Relaxed crystal structures

Hf3Pt4 (R-3), relaxed in r2SCAN:
{"group": "R-3", "cell": {"a": 12.465, "c": 5.544}, "sites": [["Hf", "18f", 0.0438, 0.2177, 0.2227], ["Pt", "3a", 0, 0, 0], ["Pt", "3b", 0, 0, 0.5], ["Pt", "18f", 0.0528, 0.2673, 0.7087]]}

Hf4Pt4InSn3 (P-43m), relaxed in r2SCAN:
{"group": "P-43m", "cell": {"a": 6.355}, "sites": [["Hf", "1a", 0, 0, 0], ["Hf", "3c", 0, 0.5, 0.5], ["In", "1b", 0.5, 0.5, 0.5], ["Sn", "3d", 0.5, 0, 0], ["Pt", "4e", 0.2481, 0.2481, 0.2481]]}

ScHf3Pt4Sn4 (P-43m), relaxed in r2SCAN:
{"group": "P-43m", "cell": {"a": 6.357}, "sites": [["Sc", "1a", 0, 0, 0], ["Hf", "3c", 0, 0.5, 0.5], ["Sn", "1b", 0.5, 0.5, 0.5], ["Sn", "3d", 0.5, 0, 0], ["Pt", "4e", 0.2529, 0.2529, 0.2529]]}

ScHf3Pt4Ge4 (P-43m), relaxed in r2SCAN:
{"group": "P-43m", "cell": {"a": 6.145}, "sites": [["Sc", "1a", 0, 0, 0], ["Hf", "3c", 0, 0.5, 0.5], ["Ge", "1b", 0.5, 0.5, 0.5], ["Ge", "3d", 0.5, 0, 0], ["Pt", "4e", 0.2519, 0.2519, 0.2519]]}

ScHf3Pt4Ge4 (P-43m), relaxed in LDA:
{"group": "P-43m", "cell": {"a": 6.067}, "sites": [["Sc", "1a", 0, 0, 0], ["Hf", "3c", 0, 0.5, 0.5], ["Ge", "1b", 0.5, 0.5, 0.5], ["Ge", "3d", 0.5, 0, 0], ["Pt", "4e", 0.2515, 0.2515, 0.2515]]}

ScHf7Pt8Ge8 (F-43m), relaxed in r2SCAN:
{"group": "F-43m", "cell": {"a": 12.284}, "sites": [["Sc", "4a", 0, 0, 0], ["Hf", "4b", 0.5, 0.5, 0.5], ["Hf", "24g", -0.0002, 0.25, 0.25], ["Ge", "24f", 0.2488, 0, 0], ["Ge", "4c", 0.25, 0.25, 0.25], ["Ge", "4d", 0.75, 0.75, 0.75], ["Pt", "16e", 0.1263, 0.1263, 0.1263], ["Pt", "16e", 0.6248, 0.6248, 0.6248]]}

ScHf6Pt7Ge7 (R3), relaxed in r2SCAN:
{"group": "R3", "cell": {"a": 11.491, "c": 10.639}, "sites": [["Sc", "3a", 0, 0, -0.0001], ["Hf", "9b", 0.4284, 0.1427, 0.0001], ["Hf", "9b", 0.5716, 0.8574, -0.0001], ["Pt", "3a", 0, 0, 0.2526], ["Pt", "9b", 0.4261, 0.1408, 0.2492], ["Pt", "9b", 0.5714, 0.8571, 0.2499], ["Ge", "3a", 0, 0, 0.5007], ["Ge", "9b", 0.4298, 0.1446, 0.4989], ["Ge", "9b", 0.5703, 0.8561, 0.5007]]}

Hf7Pt8AlGe8 (F-43m), relaxed in r2SCAN:
{"group": "F-43m", "cell": {"a": 12.236}, "sites": [["Al", "4a", 0, 0, 0], ["Hf", "4b", 0.5, 0.5, 0.5], ["Hf", "24g", 0.0001, 0.25, 0.25], ["Ge", "24f", 0.2487, 0, 0], ["Ge", "4c", 0.25, 0.25, 0.25], ["Ge", "4d", 0.75, 0.75, 0.75], ["Pt", "16e", 0.1224, 0.1224, 0.1224], ["Pt", "16e", 0.6252, 0.6252, 0.6252]]}

YHf6Pt7Ge7 (R3), relaxed in r2SCAN:
{"group": "R3", "cell": {"a": 11.556, "c": 10.704}, "sites": [["Y", "3a", 0, 0, -0.0005], ["Hf", "9b", 0.4286, 0.1423, -0.0002], ["Hf", "9b", 0.5712, 0.8572, 0.0007], ["Pt", "3a", 0, 0, 0.26], ["Pt", "9b", 0.4194, 0.1358, 0.2466], ["Pt", "9b", 0.571, 0.8574, 0.2504], ["Ge", "3a", 0, 0, 0.5035], ["Ge", "9b", 0.4275, 0.1451, 0.4999], ["Ge", "9b", 0.573, 0.8583, 0.4989]]}

ScHf6Pt7Ge7 (Imm2), relaxed in r2SCAN:
{"group": "Imm2", "cell": {"a": 4.342, "b": 30.421, "c": 6.14}, "sites": [["Sc", "2a", 0, 0, -0.0011], ["Hf", "4d", 0, 0.1426, 0.0001], ["Hf", "4d", 0, 0.2857, 0.0009], ["Hf", "4d", 0, 0.4286, -0.0008], ["Ge", "2a", 0, 0, 0.5029], ["Ge", "4d", 0, 0.1432, 0.4993], ["Ge", "4d", 0, 0.2857, 0.5], ["Ge", "4d", 0, 0.4291, 0.5005], ["Pt", "2b", 0, 0.5, 0.7543], ["Pt", "4d", 0, 0.0723, 0.7474], ["Pt", "4d", 0, 0.2144, 0.7508], ["Pt", "4d", 0, 0.3568, 0.7499]]}
